Relaxed surfaces of CdAs2Sn2 (I41/amd)

Miller indices refer to the conventional cell with roughly a = 4.3 Å, c = 31.2 Å. A slab's termination, or an adsorbate's site, needn't be the most stable one. Unless it was free, the lattice is the bulk crystal's, which may come from another functional.

A (001) slab (8 As, 4 Cd and 8 Sn atoms), relaxed in r2SCAN+rVV10:
20
Lattice="6.1716 0 0 0 6.1716 0 0 0 29.9158" pbc="T T F"
Cd 1.543 1.543 8.342
As 5.934 3.316 8.609
As 3.323 5.942 8.609
Sn 4.629 1.543 10.199
Sn 1.543 4.629 10.183
Sn 0.027 0.015 11.949
Sn 3.059 3.071 11.949
As 4.629 4.629 13.432
As 1.543 1.543 13.497
Cd 3.116 0 14.958
Cd 6.141 3.086 14.958
As 1.543 4.629 16.419
As 4.629 1.543 16.484
Sn 3.059 3.101 17.967
Sn 0.027 6.157 17.967
Sn 1.543 1.543 19.733
Sn 4.629 4.629 19.717
As 3.323 0.23 21.307
As 5.934 2.856 21.307
Cd 1.543 4.629 21.574

A (001) slab (8 As, 4 Cd and 8 Sn atoms), relaxed in r2SCAN+rVV10:
20
Lattice="4.364 0 0 0 8.7279 0 0 0 28.1682" pbc="T T F"
Sn 4.363 6.32 6.987
Sn 4.363 3.47 7.819
As 2.181 2.143 8.56
As 2.181 6.468 8.662
Cd 2.181 8.645 10.128
Cd 2.181 4.359 10.275
As 4.363 0.015 11.646
As 4.363 4.329 11.762
Sn 4.363 2.127 13.245
Sn 4.363 6.576 13.189
Sn 2.181 6.567 14.94
Sn 2.181 2.118 14.995
As 2.181 4.364 16.422
As 2.181 8.679 16.539
Cd 4.363 4.335 17.91
Cd 4.363 0.048 18.056
As 4.363 2.225 19.523
As 4.363 6.551 19.625
Sn 2.181 5.224 20.366
Sn 2.181 2.374 21.198

A (103) slab (12 As, 6 Cd and 12 Sn atoms), relaxed in r2SCAN+rVV10:
30
Lattice="4.364 0 0 -2.182 16.8586 0 0 0 25.7662" pbc="T T F"
Sn 0 0.473 7.603
Sn 0 9.886 7.564
Cd 2.182 13.678 8.23
As 0 15.434 8.198
As 2.182 11.123 8.66
As 2.182 5.997 8.825
Sn 0 7.45 9.329
As 0 2.098 9.748
Cd 2.182 3.688 10.181
Sn 0 15.44 10.831
Cd 2.182 11.537 11.271
Sn 0 0.208 11.52
As 0 13.004 11.739
Sn 0 8.151 12.15
As 2.182 4.356 12.841
As 2.182 9.494 12.925
Sn 0 5.699 13.616
As 0 0.846 14.027
Sn 0 13.642 14.246
Cd 2.182 2.313 14.496
Sn 2.182 15.269 14.936
Cd 2.182 10.162 15.585
As 0 11.752 16.018
Sn 0 6.4 16.437
As 2.182 7.853 16.941
As 2.182 2.727 17.106
Cd 2.182 0.172 17.536
As 2.182 15.275 17.568
Sn 0 3.964 18.202
Sn 0 13.377 18.163
